Relaxed structures from a DFT study of these cases:
- MoOCl4 adsorbed on a full inhibitor layer of butanal (bound by butanal → C4H7O* + ½ H2; 5.6 per nm²) on bare TiN(100)
- the reaction [C4H7O]* + MoOCl4 → Cl* + [C4H7O]MoOCl3* at a full inhibitor layer of butanal (bound by butanal → C4H7O* + ½ H2; 5.6 per nm²) on bare TiN(100)
- MoOCl4 adsorbed on a full inhibitor layer of butanal (bound by butanal → C4H7O* + ½ H2; 5.6 per nm²), less one molecule per cell, on bare TiN(100)
- the reaction MoOCl4 → MoOCl3* + Cl* at a full inhibitor layer of butanal (bound by butanal → C4H7O* + ½ H2; 5.6 per nm²), less one molecule per cell, on bare TiN(100)

They can include metastable forms and reference structures, such as a clean host or a free molecule. Learned potentials proposed many of the starting structures, and made any amorphous part.

A slab (C40Cl4H70MoN80O11Ti80), relaxed in r2SCAN+rVV10 with the first 80 atoms held:
286
Lattice="13.3585 0 0 0 13.3585 0 0 0 30" pbc="T T F"
N 0 0 6
N 6.679 0 6
Ti 4.676 0.668 6
Ti 11.355 0.668 6
N 2.672 1.336 6
N 9.351 1.336 6
Ti 0.668 2.004 6
Ti 7.347 2.004 6
N 5.343 2.672 6
N 12.023 2.672 6
Ti 3.34 3.34 6
Ti 10.019 3.34 6
N 1.336 4.008 6
N 8.015 4.008 6
Ti 6.011 4.676 6
Ti 12.691 4.676 6
N 4.008 5.343 6
N 10.687 5.343 6
Ti 2.004 6.011 6
Ti 8.683 6.011 6
N 0 6.679 6
N 6.679 6.679 6
Ti 4.676 7.347 6
Ti 11.355 7.347 6
N 2.672 8.015 6
N 9.351 8.015 6
Ti 0.668 8.683 6
Ti 7.347 8.683 6
N 5.343 9.351 6
N 12.023 9.351 6
Ti 3.34 10.019 6
Ti 10.019 10.019 6
N 1.336 10.687 6
N 8.015 10.687 6
Ti 6.011 11.355 6
Ti 12.691 11.355 6
N 4.008 12.023 6
N 10.687 12.023 6
Ti 2.004 12.691 6
Ti 8.683 12.691 6
Ti 0 0 8.112
Ti 6.679 0 8.112
N 4.676 0.668 8.112
N 11.355 0.668 8.112
Ti 2.672 1.336 8.112
Ti 9.351 1.336 8.112
N 0.668 2.004 8.112
N 7.347 2.004 8.112
Ti 5.343 2.672 8.112
Ti 12.023 2.672 8.112
N 3.34 3.34 8.112
N 10.019 3.34 8.112
Ti 1.336 4.008 8.112
Ti 8.015 4.008 8.112
N 6.011 4.676 8.112
N 12.691 4.676 8.112
Ti 4.008 5.343 8.112
Ti 10.687 5.343 8.112
N 2.004 6.011 8.112
N 8.683 6.011 8.112
Ti 0 6.679 8.112
Ti 6.679 6.679 8.112
N 4.676 7.347 8.112
N 11.355 7.347 8.112
Ti 2.672 8.015 8.112
Ti 9.351 8.015 8.112
N 0.668 8.683 8.112
N 7.347 8.683 8.112
Ti 5.343 9.351 8.112
Ti 12.023 9.351 8.112
N 3.34 10.019 8.112
N 10.019 10.019 8.112
Ti 1.336 10.687 8.112
Ti 8.015 10.687 8.112
N 6.011 11.355 8.112
N 12.691 11.355 8.112
Ti 4.008 12.023 8.112
Ti 10.687 12.023 8.112
N 2.004 12.691 8.112
N 8.683 12.691 8.112
Ti 4.664 0.646 10.224
Ti 11.371 0.658 10.22
N 2.674 1.342 10.231
N 9.353 1.33 10.243
Ti 0.67 1.987 10.222
Ti 7.348 2.025 10.214
N 5.337 2.665 10.243
N 12.022 2.676 10.225
Ti 3.348 3.367 10.217
Ti 10.003 3.353 10.208
Ti 6.013 4.669 10.234
Ti 12.68 4.711 10.21
Ti 2.016 6.007 10.237
Ti 8.706 6.004 10.231
Ti 4.674 7.344 10.234
Ti 11.354 7.356 10.227
Ti 0.641 8.669 10.226
Ti 7.355 8.712 10.232
Ti 3.373 10.038 10.22
Ti 10.031 9.998 10.228
N 1.338 10.677 10.237
Ti 6.003 11.332 10.22
Ti 12.687 11.362 10.228
N 10.683 12.017 10.235
Ti 1.994 12.69 10.223
Ti 8.676 12.669 10.218
N 6.677 13.356 10.235
N 1.328 4.006 10.25
N 8.012 4.012 10.267
N 4.012 5.348 10.273
N 10.687 5.35 10.258
N 0.003 6.684 10.272
N 6.69 6.684 10.266
N 2.67 8.024 10.263
N 9.35 8.012 10.274
N 5.348 9.343 10.269
N 12.024 9.353 10.269
N 8.019 10.688 10.266
N 4.007 12.026 10.26
N 0.002 13.356 10.262
Ti 6.668 0.001 12.209
Ti 2.663 1.331 12.213
Ti 12.034 2.649 12.196
N 12.676 4.656 12.237
Ti 1.33 10.697 12.212
Ti 10.696 12.043 12.219
N 4.67 0.673 12.325
N 11.353 0.672 12.339
Ti 9.337 1.331 12.299
N 0.666 2.003 12.328
N 7.325 1.977 12.289
Ti 5.339 2.677 12.309
N 3.309 3.327 12.288
N 10.045 3.329 12.256
Ti 1.333 4.02 12.312
N 6.043 4.674 12.319
N 2.036 6.018 12.322
N 8.678 5.985 12.287
Ti 6.676 6.669 12.281
N 4.678 7.325 12.316
N 11.361 7.354 12.312
Ti 2.691 8.01 12.298
N 0.674 8.697 12.337
N 7.335 8.696 12.282
N 3.329 10.04 12.26
N 10.026 10.037 12.301
N 6.009 11.366 12.316
N 12.695 11.365 12.316
N 2.001 12.692 12.313
N 8.686 12.706 12.312
Ti 8.021 3.985 12.447
Ti 13.339 6.699 12.444
Ti 4.006 5.334 12.492
Ti 9.375 8.023 12.481
Ti 5.357 9.37 12.488
Ti 0.007 0.008 12.612
Ti 10.693 5.318 12.559
Ti 12.032 9.365 12.609
Ti 8.022 10.707 12.56
Ti 3.999 12.038 12.588
O 8.243 3.566 14.342
O 0.117 6.341 14.306
O 9.086 7.963 14.297
O 5.066 9.201 14.321
O 4.198 4.962 14.364
O 10.727 5.264 14.361
O 11.958 9.382 14.41
O 7.974 10.82 14.372
O 3.938 12.074 14.396
O 0.037 13.354 14.415
H 7.987 0.901 14.737
H 3.726 2.332 14.714
C 9.143 2.676 14.698
H 12.912 3.768 14.673
C 0.9 5.378 14.748
H 2.618 10.008 14.685
C 8.984 1.324 14.801
C 5.016 4.003 14.773
C 4.743 2.673 14.876
H 10.132 3.088 14.917
C 0.585 4.058 14.859
C 4.077 8.547 14.935
H 7.908 5.683 14.993
C 7.996 7.786 15.04
H 10.004 12.815 15.017
H 6.016 4.33 15.062
H 1.9 5.688 15.058
C 2.816 9.016 15.079
H 5.667 0.768 15.185
H 11.03 0.868 15.215
H 1.507 2.159 15.266
C 7.433 6.598 15.337
C 10.038 0.47 15.443
H 4.373 7.599 15.38
H 0.951 8.033 15.454
H 7.583 8.701 15.458
C 7.463 11.213 15.542
H 6.568 11.836 15.473
C 5.657 1.767 15.643
H 6.668 2.169 15.594
C 11.477 9.569 15.644
C 1.431 3.162 15.708
C 10.672 5.585 15.659
C 3.553 12.326 15.654
C 13.326 13.251 15.748
H 2.44 3.575 15.766
H 10.928 10.503 15.776
H 0.187 11.184 15.826
H 2.809 13.119 15.753
H 10.252 6.568 15.855
C 1.793 8.447 16.015
H 5.519 6.019 16.197
H 13.191 0.84 16.262
H 11.515 3.811 16.382
H 12.209 7.79 16.446
C 0.05 12.093 16.407
C 6.462 6.497 16.476
C 11.097 4.78 16.64
H 2.825 6.589 16.558
C 11.651 8.702 16.646
H 1.363 9.297 16.561
H 4.729 10.857 16.554
H 8.848 10.18 16.701
C 7.979 10.834 16.718
C 4.014 11.66 16.719
H 6.206 7.503 16.824
C 9.837 0.381 16.956
C 2.324 7.439 17.024
C 5.243 1.65 17.112
H 13.217 2.665 17.148
C 0.875 3.066 17.127
H 8.809 0.103 17.19
H 4.193 1.37 17.219
H 7.32 4.678 17.3
H 10.036 1.35 17.42
H 10.5 12.994 17.399
H 5.845 0.896 17.625
H 5.386 2.604 17.62
H 0.843 4.056 17.584
C 7.098 5.702 17.617
H 1.514 7.039 17.638
H 3.049 7.9 17.698
H 1.503 2.432 17.753
H 8.042 6.159 17.925
H 6.564 11.871 17.919
C 13.274 11.948 17.887
O 3.665 4.497 17.952
C 11.107 8.898 18.021
C 7.402 11.18 18.047
C 11.055 5.12 18.09
H 10.716 9.917 18.127
H 12.362 11.371 18.087
C 3.59 11.951 18.12
H 2.755 12.658 18.11
H 10.519 6.062 18.231
H 10.243 8.234 18.171
H 0.724 11.306 18.248
H 6.176 9.395 18.255
H 12.421 0.525 18.415
H 2.435 10.124 18.405
H 12.078 5.283 18.457
H 6.441 5.656 18.483
H 0.815 0.447 18.575
H 9.392 3.815 18.609
H 8.15 11.706 18.652
H 4.4 12.463 18.655
C 13.252 13.235 18.698
H 10.99 3.089 18.845
C 6.952 9.929 18.808
C 10.416 4.015 18.931
H 7.787 9.238 18.949
C 3.224 10.69 18.903
H 12.498 7.573 19.033
H 13.012 9.255 19.011
H 4.082 10.023 19.001
C 12.142 8.603 19.107
Mo 3.561 4.56 19.609
H 6.556 10.183 19.792
H 13.145 13.011 19.76
H 2.882 10.94 19.908
H 10.394 4.29 19.986
Cl 1.426 5.354 20.093
Cl 4.316 6.706 20.117
H 11.721 8.74 20.104
Cl 2.747 2.451 20.194
Cl 5.601 3.8 20.409

A slab (C40Cl4H70MoN80O11Ti80), relaxed in r2SCAN+rVV10 with the first 80 atoms held:
286
Lattice="13.3585 0 0 0 13.3585 0 0 0 30" pbc="T T F"
N 0 0 6
N 6.679 0 6
Ti 4.676 0.668 6
Ti 11.355 0.668 6
N 2.672 1.336 6
N 9.351 1.336 6
Ti 0.668 2.004 6
Ti 7.347 2.004 6
N 5.343 2.672 6
N 12.023 2.672 6
Ti 3.34 3.34 6
Ti 10.019 3.34 6
N 1.336 4.008 6
N 8.015 4.008 6
Ti 6.011 4.676 6
Ti 12.691 4.676 6
N 4.008 5.343 6
N 10.687 5.343 6
Ti 2.004 6.011 6
Ti 8.683 6.011 6
N 0 6.679 6
N 6.679 6.679 6
Ti 4.676 7.347 6
Ti 11.355 7.347 6
N 2.672 8.015 6
N 9.351 8.015 6
Ti 0.668 8.683 6
Ti 7.347 8.683 6
N 5.343 9.351 6
N 12.023 9.351 6
Ti 3.34 10.019 6
Ti 10.019 10.019 6
N 1.336 10.687 6
N 8.015 10.687 6
Ti 6.011 11.355 6
Ti 12.691 11.355 6
N 4.008 12.023 6
N 10.687 12.023 6
Ti 2.004 12.691 6
Ti 8.683 12.691 6
Ti 0 0 8.112
Ti 6.679 0 8.112
N 4.676 0.668 8.112
N 11.355 0.668 8.112
Ti 2.672 1.336 8.112
Ti 9.351 1.336 8.112
N 0.668 2.004 8.112
N 7.347 2.004 8.112
Ti 5.343 2.672 8.112
Ti 12.023 2.672 8.112
N 3.34 3.34 8.112
N 10.019 3.34 8.112
Ti 1.336 4.008 8.112
Ti 8.015 4.008 8.112
N 6.011 4.676 8.112
N 12.691 4.676 8.112
Ti 4.008 5.343 8.112
Ti 10.687 5.343 8.112
N 2.004 6.011 8.112
N 8.683 6.011 8.112
Ti 0 6.679 8.112
Ti 6.679 6.679 8.112
N 4.676 7.347 8.112
N 11.355 7.347 8.112
Ti 2.672 8.015 8.112
Ti 9.351 8.015 8.112
N 0.668 8.683 8.112
N 7.347 8.683 8.112
Ti 5.343 9.351 8.112
Ti 12.023 9.351 8.112
N 3.34 10.019 8.112
N 10.019 10.019 8.112
Ti 1.336 10.687 8.112
Ti 8.015 10.687 8.112
N 6.011 11.355 8.112
N 12.691 11.355 8.112
Ti 4.008 12.023 8.112
Ti 10.687 12.023 8.112
N 2.004 12.691 8.112
N 8.683 12.691 8.112
Ti 4.665 0.646 10.224
Ti 11.37 0.658 10.219
N 2.674 1.342 10.231
N 9.353 1.331 10.242
Ti 0.67 1.987 10.221
Ti 7.348 2.025 10.214
N 5.338 2.665 10.244
N 12.023 2.676 10.225
Ti 3.348 3.367 10.217
Ti 10.002 3.354 10.208
Ti 6.014 4.668 10.236
Ti 12.679 4.712 10.21
Ti 2.015 6.007 10.238
Ti 8.707 6.004 10.231
Ti 4.674 7.343 10.235
Ti 11.354 7.356 10.227
Ti 0.641 8.668 10.226
Ti 7.355 8.713 10.233
Ti 3.373 10.039 10.22
Ti 10.03 9.998 10.228
N 1.338 10.677 10.237
Ti 6.003 11.331 10.219
Ti 12.687 11.361 10.227
N 10.683 12.017 10.235
Ti 1.994 12.69 10.223
Ti 8.676 12.669 10.218
N 6.677 13.357 10.236
N 1.328 4.006 10.25
N 8.012 4.011 10.268
N 4.013 5.348 10.274
N 10.687 5.35 10.258
N 0.003 6.684 10.273
N 6.69 6.684 10.267
N 2.67 8.024 10.264
N 9.349 8.012 10.273
N 5.348 9.343 10.269
N 12.024 9.353 10.27
N 8.019 10.688 10.268
N 4.007 12.026 10.26
N 0.002 13.356 10.263
Ti 6.668 0.001 12.209
Ti 2.663 1.331 12.213
Ti 12.034 2.65 12.195
N 12.676 4.657 12.236
Ti 1.33 10.697 12.212
Ti 10.696 12.043 12.219
N 4.67 0.673 12.324
N 11.353 0.673 12.337
Ti 9.338 1.33 12.298
N 0.666 2.004 12.326
N 7.325 1.977 12.29
Ti 5.339 2.678 12.309
N 3.308 3.327 12.287
N 10.046 3.329 12.256
Ti 1.333 4.019 12.311
N 6.043 4.674 12.319
N 2.036 6.018 12.321
N 8.678 5.984 12.287
Ti 6.676 6.668 12.284
N 4.679 7.324 12.316
N 11.361 7.354 12.313
Ti 2.691 8.011 12.298
N 0.674 8.696 12.336
N 7.335 8.698 12.282
N 3.328 10.04 12.261
N 10.026 10.036 12.3
N 6.009 11.367 12.315
N 12.695 11.365 12.315
N 2.001 12.692 12.312
N 8.686 12.707 12.311
Ti 13.34 6.699 12.446
Ti 8.023 3.985 12.45
Ti 4.005 5.334 12.491
Ti 9.376 8.022 12.479
Ti 5.357 9.371 12.486
Ti 0.006 0.008 12.606
Ti 10.694 5.318 12.561
Ti 12.032 9.365 12.608
Ti 8.022 10.708 12.562
Ti 3.999 12.038 12.589
O 8.25 3.559 14.344
O 0.122 6.338 14.307
O 9.079 7.946 14.295
O 5.064 9.201 14.318
O 4.197 4.959 14.365
O 10.727 5.264 14.363
O 11.958 9.382 14.408
O 7.982 10.819 14.372
O 3.944 12.075 14.396
O 0.037 13.355 14.408
H 8.008 0.887 14.742
H 3.725 2.327 14.72
C 9.154 2.672 14.697
H 12.905 3.768 14.665
C 0.9 5.371 14.748
H 2.621 10.015 14.713
C 9.002 1.318 14.8
C 5.017 3.999 14.767
C 4.744 2.669 14.871
H 10.141 3.086 14.914
C 0.58 4.052 14.853
C 4.075 8.542 14.927
H 6.019 4.326 15.05
C 7.968 7.773 15.007
H 10.054 12.822 14.992
H 1.9 5.677 15.062
H 7.928 5.667 15.057
C 2.818 9.017 15.092
H 5.669 0.762 15.164
H 11.054 0.889 15.216
H 1.498 2.147 15.243
C 7.426 6.586 15.346
C 10.067 0.471 15.434
H 4.367 7.584 15.352
H 7.514 8.694 15.365
H 0.957 8.027 15.475
H 6.648 11.86 15.538
C 5.669 1.761 15.623
H 6.68 2.161 15.554
C 11.496 9.559 15.65
C 7.515 11.194 15.567
C 1.42 3.145 15.696
C 10.661 5.575 15.662
C 3.588 12.322 15.663
C 13.352 13.219 15.739
H 2.428 3.557 15.767
H 10.968 10.503 15.803
H 0.229 11.153 15.764
H 2.839 13.109 15.78
H 10.225 6.55 15.863
C 1.804 8.437 16.032
H 5.518 5.992 16.216
H 13.218 0.794 16.278
H 11.524 3.808 16.373
H 12.204 7.755 16.414
C 0.096 12.047 16.369
C 6.438 6.521 16.475
H 2.836 6.57 16.546
H 4.793 10.859 16.533
C 11.091 4.768 16.639
C 11.666 8.673 16.636
H 1.38 9.281 16.591
H 8.879 10.068 16.66
C 8.039 10.757 16.718
C 4.076 11.657 16.716
H 6.144 7.538 16.753
C 9.865 0.353 16.944
C 2.348 7.42 17.025
C 5.286 1.644 17.099
H 13.194 2.63 17.117
C 0.853 3.031 17.11
H 8.842 0.05 17.172
H 4.237 1.369 17.229
H 10.044 1.317 17.426
H 7.344 4.792 17.43
H 10.542 12.971 17.376
H 5.895 0.888 17.598
H 5.443 2.597 17.605
H 0.817 4.015 17.58
H 1.475 2.389 17.733
C 7.085 5.827 17.674
H 1.548 7.022 17.652
H 3.089 7.874 17.687
C 13.352 11.869 17.847
O 3.665 4.483 17.935
H 8.008 6.338 17.961
C 11.145 8.856 18.022
H 6.672 11.782 17.984
C 11.038 5.091 18.093
H 10.761 9.875 18.147
C 7.514 11.089 18.071
H 12.452 11.275 18.053
C 3.68 11.94 18.127
H 2.836 12.636 18.138
H 10.495 6.027 18.243
H 10.281 8.195 18.177
H 0.819 11.232 18.178
H 6.304 9.296 18.31
H 12.48 0.422 18.431
H 2.555 10.097 18.434
H 12.058 5.255 18.466
H 6.417 5.816 18.534
H 0.878 0.369 18.554
H 9.382 3.77 18.592
H 4.495 12.462 18.644
H 8.286 11.61 18.651
C 13.327 13.139 18.684
H 10.983 3.05 18.824
C 7.096 9.832 18.838
C 10.403 3.972 18.919
H 7.939 9.146 18.947
C 3.349 10.672 18.915
H 12.55 7.514 18.99
H 13.062 9.196 18.996
H 4.218 10.017 18.988
C 12.194 8.541 19.089
Mo 3.554 4.509 19.593
H 13.245 12.892 19.743
H 6.733 10.078 19.837
H 3.029 10.915 19.929
H 10.377 4.235 19.977
Cl 2.804 2.364 20.135
Cl 1.391 5.228 20.082
H 11.785 8.657 20.093
Cl 4.235 6.665 20.157
Cl 5.617 3.799 20.378

A slab (C40Cl4H70MoN80O11Ti80, net moment 0.9 μB), relaxed in r2SCAN+rVV10 with the first 80 atoms held:
286
Lattice="13.3585 0 0 0 13.3585 0 0 0 30" pbc="T T F"
N 0 0 6
N 6.679 0 6
Ti 4.676 0.668 6
Ti 11.355 0.668 6
N 2.672 1.336 6
N 9.351 1.336 6
Ti 0.668 2.004 6
Ti 7.347 2.004 6
N 5.343 2.672 6
N 12.023 2.672 6
Ti 3.34 3.34 6
Ti 10.019 3.34 6
N 1.336 4.008 6
N 8.015 4.008 6
Ti 6.011 4.676 6
Ti 12.691 4.676 6
N 4.008 5.343 6
N 10.687 5.343 6
Ti 2.004 6.011 6
Ti 8.683 6.011 6
N 0 6.679 6
N 6.679 6.679 6
Ti 4.676 7.347 6
Ti 11.355 7.347 6
N 2.672 8.015 6
N 9.351 8.015 6
Ti 0.668 8.683 6
Ti 7.347 8.683 6
N 5.343 9.351 6
N 12.023 9.351 6
Ti 3.34 10.019 6
Ti 10.019 10.019 6
N 1.336 10.687 6
N 8.015 10.687 6
Ti 6.011 11.355 6
Ti 12.691 11.355 6
N 4.008 12.023 6
N 10.687 12.023 6
Ti 2.004 12.691 6
Ti 8.683 12.691 6
Ti 0 0 8.112
Ti 6.679 0 8.112
N 4.676 0.668 8.112
N 11.355 0.668 8.112
Ti 2.672 1.336 8.112
Ti 9.351 1.336 8.112
N 0.668 2.004 8.112
N 7.347 2.004 8.112
Ti 5.343 2.672 8.112
Ti 12.023 2.672 8.112
N 3.34 3.34 8.112
N 10.019 3.34 8.112
Ti 1.336 4.008 8.112
Ti 8.015 4.008 8.112
N 6.011 4.676 8.112
N 12.691 4.676 8.112
Ti 4.008 5.343 8.112
Ti 10.687 5.343 8.112
N 2.004 6.011 8.112
N 8.683 6.011 8.112
Ti 0 6.679 8.112
Ti 6.679 6.679 8.112
N 4.676 7.347 8.112
N 11.355 7.347 8.112
Ti 2.672 8.015 8.112
Ti 9.351 8.015 8.112
N 0.668 8.683 8.112
N 7.347 8.683 8.112
Ti 5.343 9.351 8.112
Ti 12.023 9.351 8.112
N 3.34 10.019 8.112
N 10.019 10.019 8.112
Ti 1.336 10.687 8.112
Ti 8.015 10.687 8.112
N 6.011 11.355 8.112
N 12.691 11.355 8.112
Ti 4.008 12.023 8.112
Ti 10.687 12.023 8.112
N 2.004 12.691 8.112
N 8.683 12.691 8.112
Ti 4.665 0.646 10.224
Ti 11.371 0.658 10.22
N 2.674 1.342 10.232
N 9.353 1.331 10.243
Ti 0.67 1.986 10.221
Ti 7.348 2.025 10.214
N 5.337 2.665 10.244
N 12.022 2.676 10.226
Ti 3.348 3.367 10.217
Ti 10.003 3.353 10.208
Ti 6.013 4.669 10.235
Ti 12.679 4.712 10.21
Ti 2.015 6.007 10.238
Ti 8.707 6.005 10.231
Ti 4.674 7.344 10.235
Ti 11.354 7.356 10.229
Ti 0.641 8.669 10.226
Ti 7.356 8.713 10.232
Ti 3.374 10.039 10.22
Ti 10.031 9.998 10.228
N 1.338 10.677 10.237
Ti 6.003 11.332 10.22
Ti 12.687 11.362 10.228
N 10.683 12.017 10.236
Ti 1.994 12.69 10.224
Ti 8.676 12.669 10.218
N 6.677 13.357 10.236
N 1.327 4.006 10.251
N 8.012 4.012 10.267
N 4.012 5.349 10.274
N 10.687 5.35 10.257
N 0.003 6.684 10.273
N 6.69 6.684 10.268
N 2.67 8.024 10.264
N 9.35 8.012 10.273
N 5.348 9.343 10.268
N 12.024 9.353 10.268
N 8.019 10.688 10.266
N 4.007 12.026 10.259
N 0.002 13.355 10.261
Ti 6.668 0.002 12.21
Ti 2.663 1.331 12.214
Ti 12.034 2.649 12.196
N 12.676 4.656 12.235
Ti 1.33 10.697 12.212
Ti 10.696 12.044 12.22
N 4.67 0.673 12.324
N 11.353 0.672 12.338
Ti 9.337 1.331 12.301
N 0.666 2.003 12.327
N 7.325 1.978 12.289
Ti 5.339 2.677 12.312
N 3.308 3.327 12.286
N 10.046 3.328 12.256
Ti 1.333 4.02 12.314
N 6.043 4.674 12.318
N 2.036 6.018 12.321
N 8.678 5.985 12.287
Ti 6.676 6.67 12.285
N 4.679 7.325 12.317
N 11.361 7.354 12.312
Ti 2.691 8.011 12.301
N 0.674 8.696 12.336
N 7.335 8.697 12.281
N 3.329 10.041 12.259
N 10.026 10.037 12.301
N 6.009 11.367 12.315
N 12.695 11.365 12.316
N 2.001 12.692 12.313
N 8.686 12.707 12.312
Ti 13.339 6.699 12.448
Ti 8.021 3.986 12.451
Ti 4.005 5.334 12.497
Ti 9.375 8.023 12.483
Ti 5.358 9.371 12.49
Ti 0.007 0.007 12.616
Ti 10.693 5.318 12.563
Ti 12.032 9.365 12.612
Ti 8.022 10.708 12.565
Ti 3.999 12.038 12.593
O 8.247 3.564 14.341
O 0.12 6.337 14.305
O 9.081 7.963 14.296
O 5.063 9.203 14.319
O 4.198 4.956 14.363
O 10.724 5.267 14.362
O 11.955 9.38 14.41
O 7.974 10.822 14.373
O 3.935 12.073 14.397
O 0.035 13.349 14.414
H 7.99 0.899 14.735
H 3.723 2.326 14.711
C 9.146 2.674 14.698
H 12.908 3.766 14.658
C 0.9 5.371 14.746
H 2.617 10.013 14.677
C 8.987 1.321 14.798
C 5.015 3.996 14.772
C 0.583 4.051 14.845
C 4.742 2.666 14.869
H 10.134 3.085 14.92
C 4.073 8.549 14.932
H 7.907 5.682 14.988
C 7.982 7.785 15.026
H 10.01 12.814 15.011
H 6.013 4.324 15.066
H 1.897 5.679 15.065
C 2.812 9.02 15.072
H 5.669 0.76 15.168
H 11.033 0.868 15.216
H 1.498 2.146 15.244
C 7.421 6.595 15.323
C 10.041 0.467 15.441
H 4.369 7.604 15.383
H 0.945 8.044 15.445
H 7.564 8.699 15.441
C 7.468 11.21 15.548
H 6.578 11.84 15.485
C 5.658 1.757 15.632
H 6.669 2.161 15.583
C 11.48 9.566 15.648
C 1.422 3.147 15.693
C 10.671 5.586 15.661
C 3.554 12.326 15.657
C 13.329 13.244 15.749
H 2.43 3.557 15.763
H 10.936 10.503 15.784
H 0.19 11.177 15.818
H 2.807 13.116 15.756
H 10.246 6.567 15.859
C 1.789 8.453 16.008
H 5.515 6.008 16.2
H 13.195 0.832 16.264
H 11.52 3.813 16.374
H 12.21 7.783 16.441
C 0.053 12.084 16.403
C 6.456 6.494 16.468
H 2.816 6.59 16.547
C 11.102 4.78 16.639
C 11.653 8.694 16.645
H 1.363 9.304 16.555
H 4.737 10.86 16.553
H 8.851 10.161 16.695
C 7.986 10.821 16.72
C 4.02 11.661 16.721
H 6.197 7.5 16.813
C 9.838 0.375 16.953
C 2.318 7.442 17.014
C 5.247 1.635 17.1
H 13.196 2.648 17.12
C 0.855 3.046 17.107
H 8.81 0.096 17.186
H 4.197 1.356 17.21
H 7.332 4.686 17.296
H 10.036 1.342 17.42
H 10.501 12.986 17.395
H 5.85 0.879 17.608
H 5.391 2.585 17.612
H 0.825 4.033 17.57
C 7.109 5.711 17.608
H 1.51 7.043 17.631
H 1.477 2.41 17.736
H 3.046 7.897 17.688
O 3.682 4.486 17.856
H 8.054 6.177 17.9
H 6.581 11.856 17.934
C 13.281 11.935 17.882
C 11.117 8.888 18.024
C 11.066 5.112 18.09
H 10.725 9.906 18.134
C 7.419 11.162 18.053
H 12.372 11.353 18.082
C 3.599 11.949 18.123
H 2.764 12.657 18.117
H 10.535 6.056 18.239
H 10.255 8.223 18.175
H 0.735 11.294 18.238
H 6.191 9.377 18.264
H 12.423 0.507 18.419
H 2.448 10.119 18.408
H 12.092 5.266 18.451
H 6.462 5.668 18.482
H 0.818 0.435 18.577
H 9.4 3.812 18.613
H 8.172 11.685 18.655
H 4.411 12.461 18.654
C 13.257 13.218 18.698
H 10.997 3.079 18.841
C 6.972 9.909 18.811
C 10.426 4.007 18.931
H 7.807 9.217 18.946
C 3.237 10.685 18.905
H 12.515 7.563 19.029
H 13.024 9.246 19.01
H 4.096 10.019 19
C 12.156 8.591 19.105
Mo 3.573 4.54 19.517
H 6.583 10.161 19.799
H 13.153 12.99 19.759
H 2.898 10.934 19.911
H 10.411 4.281 19.986
Cl 1.419 5.32 20.019
Cl 4.315 6.701 20.048
Cl 2.774 2.408 20.101
H 11.736 8.725 20.103
Cl 5.621 3.79 20.339
